Relaxed structures: Fd-3m Mg2GeO4(111) on Pmc21 ScAlN2(100) [wurtzite (11-20)]

2 cells of Mg2GeO4(111) on 2 of ScAlN2(100), with [1-10] along [010]; the film is strained by +1.8% and −2.0% in the plane and +0.1% along its normal. The learned potential PET-MAD placed the film on the substrate, for up to three pairs of terminations. DFT then relaxed up to 6 Å on each side of the interface, with the rest of the substrate held and the rest of the film rigid, and the same atoms of each slab alone.

The strained slab of Fd-3m Mg2GeO4(111) alone (16 Ge, 32 Mg and 64 O atoms), relaxed in r2SCAN+rVV10:
112
Lattice="0 5.9155 0 -9.8678 0 0 0 0 32" pbc="T T F"
Mg -5.048 2.235 6.881
O -4.321 3.928 7.181
Mg -7.939 3.293 7.341
Mg -2.429 4.292 7.27
O -4.384 0.594 7.393
O -6.916 5.012 7.525
O -9.06 1.515 7.569
O -1.926 2.528 7.677
O -9.593 4.112 7.77
O -6.544 2.207 7.915
Ge -5.276 5.153 8.111
O -1.855 5.795 8.161
Ge -0.323 2.541 8.392
Mg -8.566 5.766 8.516
Mg -3.127 1.393 8.674
Ge -6.544 2.218 9.673
Ge -1.607 5.332 9.822
O -4.987 5.197 9.883
O -7.435 0.758 10.092
O -4.819 2.207 10.059
O -0.086 2.344 10.148
O -7.394 3.676 10.125
O -2.42 3.835 10.169
O -9.768 5.347 10.187
O -2.47 0.847 10.396
Mg -4.112 3.771 11.216
Mg -6.629 5.209 11.233
Mg -9.038 3.808 11.291
Mg -9.036 0.86 11.356
Mg -4.125 0.861 11.407
Mg -1.685 2.367 11.373
O -5.774 0.832 12.536
O -0.853 0.847 12.532
O -8.227 2.328 12.505
O -3.319 2.326 12.52
O -5.787 3.805 12.532
O -0.841 3.79 12.536
O -8.253 5.283 12.52
O -3.293 5.285 12.505
Ge -6.571 2.318 13.124
Ge -1.637 5.276 13.124
Mg -0.009 2.322 13.713
Mg -4.943 5.28 13.713
Ge -3.315 2.325 14.303
Ge -8.248 5.283 14.303
O -4.1 0.839 14.894
O -9.045 0.854 14.89
O -6.567 2.318 14.907
O -1.658 2.315 14.923
O -9.034 3.797 14.894
O -4.111 3.812 14.89
O -6.592 5.273 14.923
O -1.633 5.276 14.907
Mg -5.765 0.843 16.09
Mg -0.83 0.843 16.09
Mg -8.232 2.322 16.09
Mg -5.764 3.801 16.09
Mg -0.832 3.801 16.09
Mg -3.298 5.28 16.09
O -7.432 0.847 17.285
O -2.485 0.832 17.29
O -4.938 2.328 17.258
O -0.03 2.326 17.273
O -7.419 3.79 17.29
O -2.498 3.805 17.285
O -4.964 5.283 17.273
O -0.004 5.285 17.258
Ge -3.281 2.318 17.877
Ge -8.215 5.276 17.877
Mg -6.587 2.322 18.467
Mg -1.653 5.28 18.467
Ge -0.025 2.325 19.056
Ge -4.959 5.283 19.056
O -0.811 0.839 19.648
O -5.756 0.854 19.643
O -5.745 3.797 19.648
O -0.822 3.812 19.643
O -8.237 2.315 19.676
O -3.277 2.318 19.66
O -8.211 5.276 19.66
O -3.303 5.273 19.676
Mg -7.392 0.812 20.843
Mg -2.462 3.81 20.84
Mg -9.867 5.269 20.829
Mg -2.472 0.876 20.882
Mg -4.925 2.308 20.899
Mg -7.413 3.789 20.877
O -9.029 0.782 21.942
O -1.671 2.371 22.005
O -9.06 3.823 22.013
O -4.085 3.782 22.035
O -4.121 0.854 22.076
O -6.612 2.282 22.094
O -6.61 5.243 22.064
O -1.652 5.356 22.071
Ge -9.823 2.282 22.487
Ge -4.909 5.264 22.521
Mg -8.372 5.346 23.337
Mg -3.15 2.67 23.466
Ge -6.642 2.208 23.888
Ge -1.583 5.508 23.856
O -9.711 2.01 24.162
O -4.8 5.163 24.292
O -7.223 0.683 24.542
O -2.377 1.016 24.501
O -7.508 3.602 24.532
O -4.991 2.348 24.55
O -2.251 4.02 24.588
O 0 5.229 24.566
Mg -4.111 0.778 25.064
Mg -0.444 3.454 25.092
Mg -6.444 4.976 25.122
